Relaxed structures from a DFT study of the reaction Cr* + AlCl3(g) → [1 Al in Cr's place]* + CrCl3(g) at a top Cr atom (originally bonded to 5 O) on bare Cr2O3(01-12)

They can include metastable forms and reference structures, such as a clean host or a free molecule. Learned potentials proposed many of the starting structures, and made any amorphous part.

A slab (1 Al, 59 Cr and 90 O atoms, net moment 3 μB), relaxed in r2SCAN+rVV10 with the first 40 atoms held:
150
Lattice="11.2224 0 0 0.7753 11.764 0 0 0 30" pbc="T T F"
O 6.699 0.381 6.001
O 8.781 2.297 6
O 2.366 2.734 6.001
O 4.447 4.649 6.001
O 9.254 5.087 6.001
O 11.336 7.002 6
O 4.92 7.439 6.001
O 7.002 9.354 6
O 11.809 9.793 6
O 2.668 11.708 6
Cr 8.528 0.431 6.454
Cr 0.94 1.505 6.454
Cr 4.194 2.784 6.455
Cr 7.828 3.858 6.454
Cr 11.083 5.137 6.454
Cr 3.494 6.21 6.454
Cr 6.749 7.489 6.454
Cr 10.383 8.564 6.454
Cr 2.415 9.842 6.454
Cr 6.048 10.916 6.454
O 10.481 0.625 7.013
O 4.371 0.895 7.015
O 6.147 2.977 7.014
O 11.26 3.249 7.014
O 1.813 5.33 7.013
O 6.926 5.601 7.015
O 8.702 7.683 7.013
O 2.592 7.954 7.014
O 4.368 10.035 7.013
O 9.481 10.307 7.014
Cr 6.224 1.165 7.738
Cr 9.699 2.325 7.737
Cr 1.89 3.519 7.738
Cr 5.364 4.678 7.737
Cr 8.779 5.871 7.738
Cr 1.031 7.031 7.737
Cr 4.445 8.223 7.737
Cr 7.92 9.383 7.737
Cr 11.334 10.577 7.737
Cr 3.585 11.736 7.737
O 8.145 1.104 8.207
O 1.711 1.55 8.207
O 3.811 3.455 8.208
O 8.599 3.902 8.207
O 10.699 5.808 8.205
O 4.266 6.255 8.207
O 6.365 8.161 8.207
O 11.155 8.609 8.204
O 2.033 10.514 8.207
O 6.82 10.961 8.207
O 5.561 1.513 9.576
O 10.354 1.959 9.574
O 1.228 3.865 9.574
O 6.021 4.31 9.574
O 8.112 6.219 9.574
O 1.69 6.66 9.565
O 3.78 8.571 9.576
O 8.57 9.017 9.572
O 10.666 10.929 9.569
O 4.239 11.368 9.576
Cr 8.822 0.73 10.004
Cr 1.029 1.913 10.005
Cr 4.49 3.08 10.005
Cr 7.918 4.266 10.006
Cr 11.38 5.434 10
Cr 3.582 6.618 10.007
Cr 7.041 7.786 10.004
Cr 10.468 8.973 9.997
Cr 2.709 10.139 10.005
Cr 6.136 11.324 10.005
O 1.127 0.086 10.691
O 2.905 2.165 10.695
O 8.016 2.439 10.695
O 9.793 4.522 10.691
O 3.685 4.791 10.693
O 5.457 6.874 10.695
O 10.567 7.145 10.68
O 1.119 9.231 10.683
O 6.231 9.496 10.693
O 8.011 11.58 10.691
Cr 3 0.337 11.386
Cr 6.43 1.525 11.384
Cr 9.892 2.695 11.382
Cr 2.098 3.879 11.379
Cr 5.561 5.046 11.381
Cr 8.985 6.234 11.379
Cr 1.215 7.405 11.37
Cr 4.645 8.582 11.385
Cr 8.105 9.753 11.378
Cr 11.537 10.942 11.373
O 4.898 0.294 11.814
O 9.692 0.742 11.812
O 0.568 2.649 11.812
O 5.361 3.093 11.812
O 7.458 5.002 11.816
O 1.03 5.446 11.804
O 3.119 7.352 11.818
O 7.912 7.799 11.811
O 10.001 9.715 11.797
O 3.571 10.147 11.821
O 2.317 0.694 13.185
O 7.109 1.147 13.18
O 9.214 3.055 13.181
O 2.777 3.519 13.179
O 4.886 5.412 13.179
O 9.668 5.861 13.174
O 0.554 7.774 13.154
O 5.322 8.214 13.185
O 7.425 10.117 13.177
O 0.994 10.572 13.166
Cr 4.699 3.445 13.65
Cr 11.583 5.8 13.631
Cr 10.658 9.344 13.621
Cr 9.033 1.085 13.654
Cr 1.223 2.286 13.651
Cr 8.122 4.638 13.654
Cr 3.784 6.981 13.657
Cr 7.249 8.147 13.65
Cr 2.905 10.488 13.664
Cr 6.325 11.691 13.652
O 10.889 1.35 14.375
O 4.772 1.632 14.374
O 6.557 3.712 14.373
O 0.444 3.99 14.367
O 2.195 6.141 14.418
O 7.351 6.339 14.384
O 9.102 8.423 14.366
O 2.938 8.638 14.423
O 4.758 10.765 14.379
O 9.886 11.034 14.382
Cr 3.091 0.758 14.934
Cr 6.73 1.824 14.931
Cr 9.992 3.101 14.932
Cr 2.391 4.208 14.925
Cr 5.664 5.457 14.931
Cr 9.318 6.541 14.933
Al 1.304 7.837 14.855
Cr 4.935 8.877 14.941
Cr 8.198 10.162 14.929
Cr 11.84 11.215 14.931
O 11.17 6.644 15.347
O 11.649 9.324 15.33
O 8.559 1.877 15.386
O 2.147 2.333 15.379
O 4.223 4.241 15.378
O 9.058 4.673 15.385
O 4.713 7.013 15.388
O 6.764 8.937 15.381
O 2.442 11.289 15.392
O 7.246 11.723 15.386

A slab (1 Al, 59 Cr and 90 O atoms, net moment 5 μB), relaxed in r2SCAN+rVV10 with the first 40 atoms held:
150
Lattice="11.2224 0 0 0.7753 11.764 0 0 0 30" pbc="T T F"
O 6.699 0.381 6.001
O 8.781 2.297 6
O 2.366 2.734 6.001
O 4.447 4.649 6.001
O 9.254 5.087 6.001
O 11.336 7.002 6
O 4.92 7.439 6.001
O 7.002 9.354 6
O 11.809 9.793 6
O 2.668 11.708 6
Cr 8.528 0.431 6.454
Cr 0.94 1.505 6.454
Cr 4.194 2.784 6.455
Cr 7.828 3.858 6.454
Cr 11.083 5.137 6.454
Cr 3.494 6.21 6.454
Cr 6.749 7.489 6.454
Cr 10.383 8.564 6.454
Cr 2.415 9.842 6.454
Cr 6.048 10.916 6.454
O 10.481 0.625 7.013
O 4.371 0.895 7.015
O 6.147 2.977 7.014
O 11.26 3.249 7.014
O 1.813 5.33 7.013
O 6.926 5.601 7.015
O 8.702 7.683 7.013
O 2.592 7.954 7.014
O 4.368 10.035 7.013
O 9.481 10.307 7.014
Cr 6.224 1.165 7.738
Cr 9.699 2.325 7.737
Cr 1.89 3.519 7.738
Cr 5.364 4.678 7.737
Cr 8.779 5.871 7.738
Cr 1.031 7.031 7.737
Cr 4.445 8.223 7.737
Cr 7.92 9.383 7.737
Cr 11.334 10.577 7.737
Cr 3.585 11.736 7.737
O 8.145 1.1 8.207
O 1.711 1.549 8.209
O 3.811 3.455 8.207
O 8.6 3.902 8.204
O 10.697 5.812 8.199
O 4.265 6.256 8.209
O 6.366 8.161 8.208
O 11.155 8.61 8.208
O 2.033 10.512 8.209
O 6.82 10.96 8.208
O 5.559 1.511 9.577
O 10.357 1.954 9.565
O 1.229 3.861 9.57
O 6.018 4.307 9.574
O 8.107 6.219 9.567
O 1.692 6.667 9.564
O 3.782 8.572 9.581
O 8.574 9.017 9.576
O 10.675 10.925 9.579
O 4.24 11.37 9.576
Cr 8.829 0.732 10.005
Cr 1.024 1.915 10.01
Cr 4.486 3.079 10.004
Cr 7.917 4.262 9.999
Cr 11.384 5.431 9.991
Cr 3.581 6.618 10.007
Cr 7.044 7.785 10.006
Cr 10.474 8.971 10.004
Cr 2.708 10.139 10.007
Cr 6.14 11.324 10.006
O 1.131 0.087 10.699
O 2.903 2.169 10.699
O 8.01 2.435 10.679
O 9.79 4.521 10.675
O 3.684 4.791 10.689
O 5.458 6.872 10.694
O 10.568 7.143 10.682
O 1.124 9.227 10.701
O 6.236 9.495 10.697
O 8.013 11.58 10.696
Cr 3.008 0.348 11.378
Cr 6.433 1.53 11.381
Cr 9.878 2.704 11.391
Cr 2.089 3.891 11.379
Cr 5.558 5.04 11.376
Cr 8.984 6.223 11.368
Cr 1.21 7.382 11.377
Cr 4.653 8.578 11.383
Cr 8.11 9.75 11.382
Cr 11.541 10.942 11.382
O 4.904 0.296 11.818
O 9.701 0.741 11.818
O 0.562 2.658 11.822
O 5.349 3.092 11.817
O 7.455 4.987 11.809
O 1.037 5.446 11.771
O 3.12 7.345 11.831
O 7.918 7.796 11.816
O 10.006 9.715 11.815
O 3.588 10.156 11.816
O 9.652 5.827 13.141
O 2.329 0.738 13.183
O 7.123 1.161 13.178
O 9.221 3.038 13.153
O 2.735 3.567 13.205
O 4.859 5.404 13.173
O 0.533 7.766 13.186
O 5.342 8.188 13.179
O 7.441 10.103 13.188
O 1.003 10.581 13.192
Cr 9.056 1.148 13.643
Cr 8.147 4.587 13.627
Cr 10.651 9.347 13.636
Cr 2.939 10.551 13.634
Cr 6.355 11.695 13.645
Cr 1.199 2.311 13.666
Cr 4.672 3.452 13.651
Cr 11.516 5.792 13.679
Cr 3.806 6.975 13.661
Cr 7.274 8.11 13.664
O 10.876 1.378 14.433
O 4.795 1.638 14.376
O 6.537 3.71 14.369
O 0.364 3.962 14.449
O 7.302 6.293 14.359
O 9.127 8.399 14.389
O 3.03 8.705 14.351
O 4.785 10.788 14.368
O 9.909 11.045 14.406
O 2.102 6.23 14.583
Al 1.473 7.961 14.719
Cr 3.11 0.781 14.933
Cr 6.737 1.845 14.92
Cr 5.651 5.459 14.916
Cr 9.353 6.499 14.912
Cr 4.988 8.896 14.926
Cr 8.221 10.162 14.933
Cr 2.354 4.216 14.975
Cr 11.848 11.223 14.956
O 8.584 1.929 15.373
O 2.163 2.347 15.379
Cr 10.102 3.059 15.361
O 4.188 4.249 15.379
O 9.104 4.584 15.359
O 4.721 7.035 15.383
O 6.798 8.932 15.393
O 11.675 9.251 15.351
O 2.458 11.306 15.383
O 7.279 11.735 15.38
O 10.672 2.93 16.798

A molecule (3 Cl and 1 Cr atoms, net moment 3 μB), relaxed in r2SCAN+rVV10:
4
pbc="F F F"
Cr -0.052 0.219 -0.099
Cl 2.025 0.147 -0.536
Cl -1.349 -0.987 -1.271
Cl -0.624 0.621 1.907
